Relaxed structures from a DFT study of Mn substituting for Ni at the (110) twin boundary in MnP-type NiSi

They can include metastable forms and reference structures, such as a clean host or a free molecule. Learned potentials proposed many of the starting structures, and made any amorphous part.

A periodic cell (MnNi47Si48, net moment 1.2 μB), relaxed in r2SCAN:
96
Lattice="10.2221 0 0 0 10.034 0 0 0 11.1379" pbc="T T T"
Si 0.914 4.197 0.449
Si 0.913 7.511 0.449
Si 0.904 0.838 0.5
Si 6.017 0.837 0.466
Si 6.023 4.186 0.46
Si 6.024 7.522 0.459
Ni 7.616 2.504 1.044
Ni 7.616 9.204 1.044
Ni 2.52 2.516 1.051
Ni 2.517 5.855 1.057
Ni 7.625 5.854 1.056
Ni 2.52 9.192 1.051
Ni 5.066 2.522 1.727
Ni 10.183 2.553 1.707
Ni 5.071 5.855 1.735
Ni 10.178 5.854 1.736
Ni 5.066 9.186 1.727
Ni 10.183 9.155 1.706
Si 3.481 0.838 2.303
Si 8.595 0.838 2.305
Si 3.462 4.184 2.329
Si 8.571 4.176 2.322
Si 3.462 7.526 2.33
Si 8.571 7.533 2.322
Si 1.646 2.52 3.246
Si 6.743 2.518 3.243
Si 1.645 9.19 3.247
Si 6.743 9.19 3.244
Si 1.625 5.854 3.258
Si 6.753 5.854 3.253
Mn 0.067 0.838 3.784
Ni 5.149 0.836 3.834
Ni 0.032 4.163 3.844
Ni 5.148 4.188 3.838
Ni 0.032 7.546 3.844
Ni 5.148 7.521 3.838
Ni 2.63 0.839 4.5
Ni 7.681 0.838 4.497
Ni 2.593 4.188 4.525
Ni 7.706 4.181 4.521
Ni 2.593 7.522 4.525
Ni 7.707 7.527 4.522
Si 4.193 2.513 5.109
Si 9.31 2.483 5.114
Si 4.195 5.855 5.11
Si 9.311 5.854 5.103
Si 4.193 9.197 5.11
Si 9.31 9.227 5.113
Si 0.886 0.837 5.982
Si 6.029 0.837 6.034
Si 0.908 4.176 6.041
Si 6.025 4.176 6.035
Si 0.909 7.532 6.041
Si 6.025 7.533 6.035
Ni 2.506 2.495 6.629
Ni 7.631 2.51 6.629
Ni 2.513 5.854 6.621
Ni 7.624 5.853 6.619
Ni 2.505 9.213 6.629
Ni 7.632 9.198 6.628
Ni 5.07 2.506 7.304
Ni 10.182 2.509 7.32
Ni 5.069 5.855 7.299
Ni 10.181 5.854 7.301
Ni 5.07 9.203 7.304
Ni 10.182 9.2 7.32
Si 3.466 0.838 7.899
Si 8.586 0.837 7.895
Si 3.467 4.178 7.884
Si 8.579 4.185 7.89
Si 3.467 7.531 7.884
Si 8.579 7.524 7.889
Si 1.638 2.509 8.829
Si 6.752 2.508 8.82
Si 1.645 5.854 8.809
Si 6.75 5.854 8.816
Si 1.637 9.199 8.828
Si 6.752 9.2 8.819
Ni 0.036 0.838 9.422
Ni 5.147 0.838 9.408
Ni 0.038 4.193 9.398
Ni 5.148 4.182 9.402
Ni 0.038 7.516 9.398
Ni 5.148 7.526 9.402
Ni 2.584 0.837 10.098
Ni 7.706 0.837 10.088
Ni 2.598 4.188 10.083
Ni 7.703 4.181 10.085
Ni 2.598 7.522 10.083
Ni 7.703 7.527 10.084
Si 4.193 2.513 10.669
Si 9.311 2.52 10.675
Si 4.198 5.854 10.675
Si 9.302 5.855 10.673
Si 4.194 9.196 10.669
Si 9.311 9.189 10.674

A periodic cell (MnNi71Si72, net moment 1.8 μB), relaxed in r2SCAN with the first 24 atoms held:
144
Lattice="5.5689 6.1081 0 -5.5689 6.1081 0 0 0 25.0817" pbc="T T T"
Ni -0.311 5.533 0.007
Ni -0.311 11.641 0.007
Si -0.963 3.313 0.412
Si -0.963 9.421 0.412
Si -1.763 7.01 0.972
Si 3.806 7.011 0.972
Ni 0.387 1.621 1.335
Ni -2.457 4.832 1.305
Ni 3.112 4.832 1.305
Ni 0.387 7.729 1.335
Si -4.619 5.471 1.932
Si 0.95 5.47 1.932
Si -1.834 2.417 23.15
Si -1.834 8.524 23.15
Ni -2.398 4.675 23.747
Ni 3.171 4.675 23.747
Ni 0.327 1.778 23.777
Ni 0.327 7.886 23.777
Si 1.022 3.957 24.109
Si 1.022 10.065 24.109
Si -3.747 6.367 24.67
Si 1.822 6.367 24.67
Ni -3.096 8.587 25.075
Ni 2.473 8.587 25.075
Si 1.891 3.081 2.24
Si 1.889 9.191 2.237
Ni -0.344 3.759 2.734
Ni -0.347 9.869 2.732
Ni -3.112 6.898 2.864
Ni 2.458 6.899 2.862
Si -0.903 1.532 3.272
Si -0.904 7.641 3.274
Si -1.851 5.164 3.633
Si 3.713 5.163 3.636
Ni -2.441 2.937 4.193
Ni -5.226 5.917 4.162
Ni 0.344 5.918 4.162
Ni -2.442 9.046 4.2
Si 0.941 9.766 4.649
Si 0.94 3.662 4.656
Si -3.711 7.336 5.09
Si 1.857 7.337 5.09
Ni -0.34 1.959 5.53
Ni -0.342 8.067 5.534
Ni -3.122 5.078 5.571
Ni 2.446 5.077 5.583
Si -0.92 5.792 6.077
Si 4.64 5.795 6.069
Si -1.863 3.357 6.459
Si -1.868 9.462 6.472
Ni 0.331 10.184 6.944
Ni 0.339 4.072 6.963
Ni -2.437 7.195 7.001
Ni 3.124 7.193 7.002
Si 0.931 1.81 7.442
Si 0.931 7.93 7.444
Si -3.734 5.496 7.862
Si 1.851 5.485 7.888
Ni -0.334 6.223 8.339
Ni 5.216 6.212 8.33
Ni 2.446 3.221 8.395
Ni 2.432 9.357 8.371
Si -0.949 4.003 8.889
Si -0.927 10.093 8.901
Si -1.863 7.616 9.285
Si 3.685 7.631 9.259
Ni 0.303 2.275 9.64
Ni 0.347 8.365 9.671
Ni -2.464 5.396 9.779
Ni 3.135 5.4 9.808
Si -4.699 6.08 10.288
Si 0.902 6.08 10.308
Si 1.819 3.7 10.614
Si 1.843 9.795 10.609
Ni -0.328 4.329 11.219
Ni 2.415 7.538 11.21
Ni -0.321 10.422 11.224
Mn -3.208 7.546 11.256
Si -0.995 2.146 11.56
Si -1.016 8.247 11.572
Si -1.787 5.849 12.089
Si 3.761 5.848 12.129
Ni -2.459 3.624 12.529
Ni 3.113 3.644 12.544
Ni 0.301 0.57 12.582
Ni 0.337 6.697 12.562
Si 0.963 8.922 12.95
Si 0.976 2.813 12.98
Si -3.771 5.234 13.491
Si 1.784 5.224 13.525
Ni -0.377 4.506 13.871
Ni -3.122 7.424 13.92
Ni 2.458 7.409 13.867
Ni -0.364 10.62 13.883
Si -0.947 6.766 14.47
Si 4.617 6.768 14.49
Si -1.883 3.047 14.786
Si -1.872 9.17 14.791
Ni 0.344 2.373 15.292
Ni 0.349 8.482 15.277
Ni -2.45 5.336 15.409
Ni 3.116 5.344 15.428
Si 0.905 4.6 15.821
Si 0.912 10.708 15.816
Si -3.724 7.062 16.2
Si 1.846 7.074 16.188
Ni 2.443 3.187 16.744
Ni -0.346 6.316 16.713
Ni 5.226 6.311 16.72
Ni 2.441 9.3 16.744
Si -0.944 2.461 17.203
Si -0.937 8.569 17.2
Si -1.855 4.895 17.637
Si 3.715 4.889 17.643
Ni 0.342 4.159 18.082
Ni 3.121 7.148 18.129
Ni -2.444 7.151 18.132
Ni 0.343 10.268 18.085
Si -4.641 6.43 18.623
Si 0.924 6.429 18.62
Si 1.861 2.759 19.011
Si 1.86 8.866 19.009
Ni -0.336 2.039 19.503
Ni -0.337 8.148 19.504
Ni -3.125 5.027 19.551
Ni 2.443 5.028 19.552
Si -0.928 4.296 19.993
Si -0.928 10.404 19.995
Si -1.841 6.727 20.433
Si 3.728 6.726 20.432
Ni -2.439 2.873 20.917
Ni -5.224 6.002 20.886
Ni 0.344 6.003 20.886
Ni -2.439 8.983 20.92
Si 0.934 2.119 21.448
Si 0.934 8.227 21.447
Si -3.69 4.591 21.81
Si 1.877 4.592 21.811
Ni -0.33 3.849 22.219
Ni -0.329 9.957 22.22
Ni -3.132 6.818 22.349
Ni 2.437 6.819 22.349
Si -0.896 6.138 22.844
Si 4.673 6.138 22.844

A periodic cell (MnNi71Si72, net moment 1.5 μB), relaxed in r2SCAN with the first 24 atoms held:
144
Lattice="5.5689 6.1081 0 -5.5689 6.1081 0 0 0 25.0817" pbc="T T T"
Ni -0.311 5.533 0.007
Ni -0.311 11.641 0.007
Si -0.963 3.313 0.412
Si -0.963 9.421 0.412
Si -1.763 7.01 0.972
Si 3.806 7.011 0.972
Ni 0.387 1.621 1.335
Ni -2.457 4.832 1.305
Ni 3.112 4.832 1.305
Ni 0.387 7.729 1.335
Si -4.619 5.471 1.932
Si 0.95 5.47 1.932
Si -1.834 2.417 23.15
Si -1.834 8.524 23.15
Ni -2.398 4.675 23.747
Ni 3.171 4.675 23.747
Ni 0.327 1.778 23.777
Ni 0.327 7.886 23.777
Si 1.022 3.957 24.109
Si 1.022 10.065 24.109
Si -3.747 6.367 24.67
Si 1.822 6.367 24.67
Ni -3.096 8.587 25.075
Ni 2.473 8.587 25.075
Si 1.889 3.082 2.241
Si 1.893 9.189 2.241
Ni -0.345 3.76 2.736
Ni -0.346 9.868 2.733
Ni -3.112 6.9 2.866
Ni 2.459 6.899 2.866
Si -0.903 1.534 3.278
Si -0.904 7.641 3.273
Si -1.85 5.166 3.634
Si 3.718 5.165 3.64
Ni -2.44 2.941 4.202
Ni -5.223 5.919 4.165
Ni 0.346 5.92 4.163
Ni -2.444 9.047 4.198
Si 0.937 3.663 4.66
Si 0.944 9.771 4.653
Si -3.716 7.341 5.101
Si 1.859 7.34 5.096
Ni -0.342 1.96 5.542
Ni -0.34 8.07 5.53
Ni -3.116 5.081 5.574
Ni 2.446 5.083 5.582
Si -0.918 5.793 6.077
Si 4.644 5.802 6.08
Si -1.863 3.36 6.474
Si -1.853 9.472 6.458
Ni 0.335 4.072 6.969
Ni -2.439 7.192 6.998
Ni 3.118 7.195 7.017
Ni 0.345 10.195 6.951
Si 0.93 1.831 7.469
Si 0.916 7.929 7.453
Si -3.703 5.486 7.874
Si 1.835 5.499 7.887
Ni -0.355 6.215 8.345
Ni 5.251 6.204 8.338
Ni 2.465 3.26 8.36
Ni 2.434 9.339 8.377
Si -0.911 3.961 8.936
Si -0.93 10.104 8.896
Si -1.908 7.624 9.271
Si 3.739 7.652 9.276
Ni 0.317 8.366 9.677
Mn 0.395 2.213 9.77
Ni -2.432 5.38 9.796
Ni 3.141 5.432 9.79
Si -4.657 6.036 10.31
Si 0.888 6.081 10.293
Si 1.899 3.706 10.603
Si 1.84 9.784 10.607
Ni 2.369 7.534 11.213
Ni -0.324 10.415 11.24
Ni -0.29 4.327 11.265
Ni -3.13 7.494 11.252
Si -1.074 2.151 11.573
Si -1.012 8.236 11.573
Si -1.802 5.818 12.132
Si 3.74 5.835 12.112
Ni 0.304 0.587 12.524
Ni -2.489 3.619 12.549
Ni 3.116 3.622 12.549
Ni 0.322 6.666 12.549
Si 0.973 2.793 12.886
Si 0.95 8.893 12.963
Si -3.812 5.218 13.5
Si 1.768 5.193 13.506
Ni -0.382 4.48 13.871
Ni -3.109 7.392 13.852
Ni 2.45 7.382 13.858
Ni -0.384 10.598 13.879
Si -0.94 6.745 14.472
Si 4.622 6.75 14.459
Si -1.888 3.024 14.782
Si -1.883 9.133 14.79
Ni 0.346 2.347 15.265
Ni 0.346 8.457 15.287
Ni -2.453 5.32 15.396
Ni 3.116 5.317 15.397
Si 0.905 4.575 15.808
Si 0.91 10.686 15.81
Si 1.854 7.047 16.18
Si -3.716 7.052 16.172
Ni 2.438 3.168 16.739
Ni -0.342 6.297 16.707
Ni 5.227 6.297 16.7
Ni 2.444 9.278 16.739
Si -0.937 2.444 17.19
Si -0.944 8.554 17.199
Si -1.856 4.877 17.628
Si 3.711 4.878 17.628
Ni 0.342 4.145 18.073
Ni -2.449 7.133 18.123
Ni 3.125 7.135 18.123
Ni 0.342 10.253 18.074
Si -4.645 6.417 18.612
Si 0.926 6.417 18.616
Si 1.862 2.747 19.006
Si 1.863 8.855 19.005
Ni -0.336 2.029 19.497
Ni -3.124 5.018 19.544
Ni 2.445 5.018 19.546
Ni -0.336 8.137 19.498
Si -0.925 4.287 19.988
Si -0.925 10.395 19.988
Si -1.842 6.718 20.428
Si 3.726 6.719 20.427
Ni -2.439 2.869 20.916
Ni -5.225 5.997 20.881
Ni 0.344 5.997 20.882
Ni -2.439 8.976 20.916
Si 0.933 2.114 21.444
Si 0.933 8.222 21.444
Si -3.689 4.589 21.807
Si 1.88 4.588 21.807
Ni -0.328 3.846 22.217
Ni -0.328 9.954 22.217
Ni -3.131 6.816 22.346
Ni 2.438 6.816 22.347
Si -0.895 6.137 22.842
Si 4.675 6.136 22.842

A periodic cell (MnNi71Si72, net moment 1.8 μB), relaxed in r2SCAN with the first 24 atoms held:
144
Lattice="5.5689 6.1081 0 -5.5689 6.1081 0 0 0 25.0817" pbc="T T T"
Ni -0.311 5.533 0.007
Ni -0.311 11.641 0.007
Si -0.963 3.313 0.412
Si -0.963 9.421 0.412
Si -1.763 7.01 0.972
Si 3.806 7.011 0.972
Ni 0.387 1.621 1.335
Ni -2.457 4.832 1.305
Ni 3.112 4.832 1.305
Ni 0.387 7.729 1.335
Si -4.619 5.471 1.932
Si 0.95 5.47 1.932
Si -1.834 2.417 23.15
Si -1.834 8.524 23.15
Ni -2.398 4.675 23.747
Ni 3.171 4.675 23.747
Ni 0.327 1.778 23.777
Ni 0.327 7.886 23.777
Si 1.022 3.957 24.109
Si 1.022 10.065 24.109
Si -3.747 6.367 24.67
Si 1.822 6.367 24.67
Ni -3.096 8.587 25.075
Ni 2.473 8.587 25.075
Si 1.892 3.082 2.239
Si 1.891 9.191 2.239
Ni -0.343 3.761 2.734
Ni -0.344 9.869 2.735
Ni -3.111 6.901 2.864
Ni 2.459 6.901 2.863
Si -0.902 1.534 3.274
Si -0.902 7.642 3.273
Si -1.849 5.167 3.634
Si 3.721 5.169 3.634
Ni -2.438 2.942 4.199
Ni -5.221 5.924 4.164
Ni 0.349 5.922 4.163
Ni -2.437 9.051 4.199
Si 0.946 3.666 4.652
Si 0.946 9.774 4.651
Si -3.71 7.344 5.09
Si 1.861 7.342 5.093
Ni -0.335 1.963 5.536
Ni -0.337 8.074 5.531
Ni -3.116 5.087 5.577
Ni 2.456 5.084 5.578
Si -0.919 5.805 6.073
Si 4.654 5.803 6.078
Si -1.852 3.368 6.46
Si -1.849 9.478 6.471
Ni 0.346 4.085 6.949
Ni -2.438 7.206 6.994
Ni 3.135 7.203 7.002
Ni 0.349 10.193 6.952
Si 0.936 7.938 7.446
Si 0.933 1.828 7.455
Si -3.709 5.502 7.883
Si 1.848 5.503 7.873
Ni -0.336 6.233 8.337
Ni 5.239 6.226 8.349
Ni 2.447 3.246 8.375
Ni 2.457 9.355 8.37
Si -0.91 4.002 8.9
Si -0.925 10.108 8.898
Si -1.885 7.627 9.258
Si 3.702 7.639 9.266
Ni 0.343 2.275 9.688
Ni 0.319 8.358 9.662
Ni -2.411 5.403 9.799
Ni 3.127 5.417 9.78
Si -4.647 6.082 10.295
Si 0.896 6.085 10.297
Si 1.864 3.703 10.624
Si 1.838 9.801 10.591
Ni -0.314 4.332 11.241
Ni -3.167 7.534 11.201
Ni 2.396 7.552 11.192
Mn -0.319 10.43 11.28
Si -1.025 2.16 11.57
Si -1.023 8.229 11.581
Si -1.825 5.846 12.132
Si 3.698 5.845 12.115
Ni 0.289 0.576 12.545
Ni -2.467 3.637 12.535
Ni 3.07 3.597 12.575
Ni 0.306 6.658 12.552
Si 0.941 8.919 12.912
Si 0.946 2.782 12.971
Si -3.835 5.203 13.487
Si 1.754 5.191 13.531
Ni 2.449 7.388 13.82
Ni -0.392 4.483 13.891
Ni -3.122 7.375 13.857
Ni -0.413 10.617 13.907
Si -0.953 6.748 14.471
Si 4.602 6.761 14.473
Si -1.904 3.026 14.78
Si -1.898 9.133 14.793
Ni 0.334 2.348 15.294
Ni 0.34 8.455 15.272
Ni -2.469 5.317 15.392
Ni 3.102 5.324 15.418
Si 0.899 4.576 15.828
Si 0.901 10.685 15.812
Si -3.721 7.048 16.184
Si 1.842 7.054 16.175
Ni -0.354 6.298 16.709
Ni 5.217 6.297 16.709
Ni 2.43 9.277 16.739
Ni 2.434 3.165 16.752
Si -0.955 2.446 17.203
Si -0.945 8.551 17.196
Si -1.87 4.88 17.626
Si 3.707 4.874 17.638
Ni 0.332 4.145 18.08
Ni -2.453 7.136 18.133
Ni 3.112 7.133 18.125
Ni 0.336 10.255 18.075
Si -4.651 6.417 18.617
Si 0.917 6.417 18.617
Si 1.853 2.747 19.012
Si 1.855 8.856 19.007
Ni -0.343 2.028 19.499
Ni -3.131 5.018 19.548
Ni 2.438 5.018 19.549
Ni -0.342 8.138 19.501
Si -0.933 4.288 19.991
Si -0.929 10.396 19.992
Si -1.847 6.718 20.431
Si 3.722 6.718 20.43
Ni -2.444 2.868 20.917
Ni -5.229 5.997 20.885
Ni 0.339 5.996 20.883
Ni -2.443 8.977 20.918
Si 0.929 2.114 21.446
Si 0.929 8.222 21.445
Si -3.692 4.589 21.808
Si 1.876 4.589 21.809
Ni -0.331 3.847 22.218
Ni -0.33 9.955 22.219
Ni 2.435 6.817 22.349
Ni -3.134 6.817 22.35
Si -0.897 6.137 22.843
Si 4.672 6.138 22.844

A periodic cell (MnNi71Si72, net moment 1.6 μB), relaxed in r2SCAN with the first 24 atoms held:
144
Lattice="5.5689 6.1081 0 -5.5689 6.1081 0 0 0 25.0817" pbc="T T T"
Ni -0.311 5.533 0.007
Ni -0.311 11.641 0.007
Si -0.963 3.313 0.412
Si -0.963 9.421 0.412
Si -1.763 7.01 0.972
Si 3.806 7.011 0.972
Ni 0.387 1.621 1.335
Ni -2.457 4.832 1.305
Ni 3.112 4.832 1.305
Ni 0.387 7.729 1.335
Si -4.619 5.471 1.932
Si 0.95 5.47 1.932
Si -1.834 2.417 23.15
Si -1.834 8.524 23.15
Ni -2.398 4.675 23.747
Ni 3.171 4.675 23.747
Ni 0.327 1.778 23.777
Ni 0.327 7.886 23.777
Si 1.022 3.957 24.109
Si 1.022 10.065 24.109
Si -3.747 6.367 24.67
Si 1.822 6.367 24.67
Ni -3.096 8.587 25.075
Ni 2.473 8.587 25.075
Si 1.891 3.082 2.241
Si 1.891 9.189 2.24
Ni -0.344 3.758 2.736
Ni -0.346 9.869 2.734
Ni -3.111 6.897 2.862
Ni 2.458 6.897 2.865
Si -0.902 1.531 3.276
Si -0.902 7.638 3.272
Si -1.852 5.163 3.637
Si 3.714 5.163 3.64
Ni -2.44 2.937 4.199
Ni -5.226 5.916 4.165
Ni 0.345 5.916 4.166
Ni -2.439 9.044 4.197
Si 0.942 3.661 4.659
Si 0.944 9.767 4.651
Si -3.712 7.337 5.09
Si 1.864 7.332 5.097
Ni -0.341 1.959 5.537
Ni -0.336 8.064 5.529
Ni -3.122 5.079 5.582
Ni 2.447 5.078 5.588
Si -0.926 5.798 6.074
Si 4.648 5.792 6.082
Si -1.865 3.354 6.465
Si -1.85 9.468 6.457
Ni 0.345 10.174 6.95
Ni 0.331 4.082 6.959
Ni -2.436 7.205 7
Ni 3.121 7.182 7.017
Si 0.936 1.827 7.447
Si 0.923 7.918 7.45
Si -3.73 5.504 7.88
Si 1.843 5.483 7.924
Ni -0.355 6.213 8.342
Ni 5.244 6.234 8.325
Ni 2.458 3.228 8.365
Ni 2.433 9.352 8.37
Si -0.942 3.992 8.903
Si -0.91 10.099 8.907
Si -1.885 7.614 9.267
Si 3.682 7.637 9.263
Ni 0.315 2.261 9.681
Ni 0.329 8.349 9.679
Ni -2.453 5.396 9.802
Mn 3.179 5.399 9.875
Si -4.712 6.067 10.306
Si 0.929 6.058 10.294
Si 1.816 3.675 10.592
Si 1.837 9.793 10.609
Ni -0.351 4.326 11.232
Ni -3.184 7.526 11.204
Ni 2.398 7.558 11.232
Ni -0.292 10.408 11.287
Si -1.02 2.149 11.579
Si -1.036 8.25 11.56
Si -1.831 5.842 12.121
Si 3.781 5.868 12.181
Ni -2.472 3.623 12.54
Ni 3.099 3.653 12.51
Ni 0.301 6.68 12.535
Ni 0.329 0.596 12.573
Si 0.978 2.815 12.943
Si 0.953 8.907 12.937
Si -3.798 5.206 13.519
Si 1.759 5.216 13.517
Ni -0.387 4.493 13.87
Ni -3.107 7.393 13.851
Ni 2.454 7.393 13.859
Ni -0.383 10.612 13.89
Si -0.947 6.758 14.466
Si 4.615 6.758 14.483
Si -1.889 3.037 14.786
Si -1.89 9.147 14.771
Ni 0.35 2.353 15.268
Ni 0.347 8.466 15.276
Ni -2.449 5.326 15.409
Ni 3.112 5.325 15.413
Si 0.903 4.58 15.813
Si 0.912 10.691 15.82
Si -3.714 7.057 16.178
Si 1.85 7.059 16.18
Ni 2.442 3.173 16.736
Ni -0.343 6.306 16.704
Ni 5.226 6.301 16.709
Ni 2.444 9.283 16.745
Si -0.937 2.45 17.193
Si -0.939 8.56 17.194
Si -1.853 4.884 17.634
Si 3.712 4.879 17.636
Ni 0.344 4.152 18.076
Ni -2.446 7.142 18.125
Ni 3.123 7.138 18.123
Ni 0.343 10.259 18.078
Si -4.643 6.422 18.617
Si 0.925 6.422 18.616
Si 1.862 2.753 19.006
Si 1.863 8.858 19.008
Ni -0.335 2.033 19.498
Ni -3.124 5.022 19.547
Ni 2.444 5.024 19.549
Ni -0.336 8.142 19.499
Si -0.925 4.292 19.99
Si -0.926 10.4 19.991
Si -1.841 6.722 20.429
Si 3.728 6.723 20.428
Ni -2.438 2.871 20.917
Ni -5.224 5.999 20.883
Ni 0.345 6 20.884
Ni -2.439 8.979 20.916
Si 0.934 2.116 21.444
Si 0.934 8.225 21.445
Si -3.69 4.59 21.808
Si 1.879 4.59 21.809
Ni -0.328 3.847 22.218
Ni -0.329 9.956 22.218
Ni -3.131 6.816 22.347
Ni 2.438 6.817 22.347
Si -0.895 6.137 22.843
Si 4.674 6.137 22.843

A periodic cell (MnNi71Si72, net moment 1.3 μB), relaxed in r2SCAN with the first 24 atoms held:
144
Lattice="5.5689 6.1081 0 -5.5689 6.1081 0 0 0 25.0817" pbc="T T T"
Ni -0.311 5.533 0.007
Ni -0.311 11.641 0.007
Si -0.963 3.313 0.412
Si -0.963 9.421 0.412
Si -1.763 7.01 0.972
Si 3.806 7.011 0.972
Ni 0.387 1.621 1.335
Ni -2.457 4.832 1.305
Ni 3.112 4.832 1.305
Ni 0.387 7.729 1.335
Si -4.619 5.471 1.932
Si 0.95 5.47 1.932
Si -1.834 2.417 23.15
Si -1.834 8.524 23.15
Ni -2.398 4.675 23.747
Ni 3.171 4.675 23.747
Ni 0.327 1.778 23.777
Ni 0.327 7.886 23.777
Si 1.022 3.957 24.109
Si 1.022 10.065 24.109
Si -3.747 6.367 24.67
Si 1.822 6.367 24.67
Ni -3.096 8.587 25.075
Ni 2.473 8.587 25.075
Si 1.891 3.082 2.241
Si 1.89 9.19 2.24
Ni -0.344 3.759 2.736
Ni -0.345 9.868 2.735
Ni -3.111 6.899 2.864
Ni 2.458 6.899 2.863
Si -0.903 1.531 3.274
Si -0.902 7.641 3.275
Si -1.85 5.165 3.636
Si 3.716 5.165 3.639
Ni -2.44 2.939 4.198
Ni -5.224 5.918 4.166
Ni 0.348 5.919 4.165
Ni -2.439 9.047 4.199
Si 0.944 3.663 4.657
Si 0.942 9.769 4.654
Si -3.711 7.337 5.091
Si 1.862 7.336 5.091
Ni -0.338 1.959 5.535
Ni -0.338 8.067 5.537
Ni -3.119 5.078 5.581
Ni 2.452 5.078 5.588
Si -0.92 5.791 6.072
Si 4.65 5.795 6.08
Si -1.858 3.358 6.465
Si -1.861 9.464 6.469
Ni 0.343 4.075 6.96
Ni -2.442 7.191 6.998
Ni 3.131 7.194 7.005
Ni 0.338 10.18 6.96
Si 0.939 7.922 7.444
Si 0.928 1.816 7.453
Si -3.723 5.491 7.884
Si 1.861 5.485 7.903
Ni -0.334 6.217 8.33
Ni 5.228 6.215 8.348
Ni 2.442 3.233 8.38
Ni 2.447 9.341 8.377
Si -0.929 3.991 8.9
Si -0.93 10.095 8.911
Si -1.87 7.62 9.25
Si 3.689 7.613 9.274
Ni 0.326 2.259 9.68
Ni 0.345 8.358 9.661
Ni -2.433 5.401 9.796
Ni 3.135 5.379 9.839
Si -4.664 6.08 10.303
Si 0.9 6.08 10.297
Si 1.823 3.682 10.637
Si 1.84 9.801 10.61
Ni -0.346 4.337 11.215
Ni -3.146 7.518 11.187
Ni 2.413 7.54 11.211
Ni -0.298 10.44 11.212
Si -1.006 8.246 11.54
Si -1.008 2.155 11.582
Si -1.819 5.845 12.122
Si 3.776 5.853 12.154
Ni -2.476 3.627 12.535
Ni 0.315 6.687 12.533
Ni 0.332 0.6 12.559
Mn 3.135 3.639 12.562
Si 0.991 2.812 12.989
Si 0.943 8.913 12.962
Si -3.787 5.219 13.525
Si 1.739 5.214 13.458
Ni -0.411 4.499 13.878
Ni -3.079 7.382 13.857
Ni 2.446 7.409 13.865
Ni -0.347 10.616 13.9
Si -0.919 6.751 14.473
Si 4.622 6.766 14.469
Si -1.899 3.044 14.787
Si -1.866 9.13 14.797
Ni 0.335 2.358 15.287
Ni 3.102 5.303 15.338
Ni 0.356 8.465 15.3
Ni -2.442 5.345 15.418
Si 0.893 4.586 15.806
Si 0.925 10.7 15.826
Si 1.866 7.041 16.178
Si -3.717 7.065 16.182
Ni 2.434 3.18 16.74
Ni -0.34 6.307 16.718
Ni 5.22 6.301 16.7
Ni 2.442 9.28 16.748
Si -0.944 2.45 17.206
Si -0.95 8.562 17.202
Si -1.856 4.884 17.637
Si 3.701 4.891 17.609
Ni 0.34 4.152 18.079
Ni -2.45 7.139 18.132
Ni 3.123 7.141 18.136
Ni 0.337 10.258 18.078
Si -4.649 6.421 18.613
Si 0.93 6.423 18.617
Si 1.857 2.751 19.007
Si 1.858 8.862 19.01
Ni -0.338 2.034 19.505
Ni 2.445 5.019 19.541
Ni -0.338 8.14 19.499
Ni -3.128 5.022 19.551
Si -0.929 4.291 19.992
Si -0.93 10.398 19.987
Si -1.843 6.72 20.431
Si 3.725 6.72 20.432
Ni -2.441 2.872 20.918
Ni -5.228 5.999 20.881
Ni 0.345 5.998 20.882
Ni -2.44 8.978 20.915
Si 0.933 2.116 21.447
Si 0.931 8.224 21.446
Si -3.693 4.59 21.809
Si 1.88 4.59 21.807
Ni -0.329 3.847 22.218
Ni -0.331 9.956 22.218
Ni -3.132 6.817 22.348
Ni 2.436 6.817 22.348
Si -0.895 6.136 22.843
Si 4.673 6.137 22.842
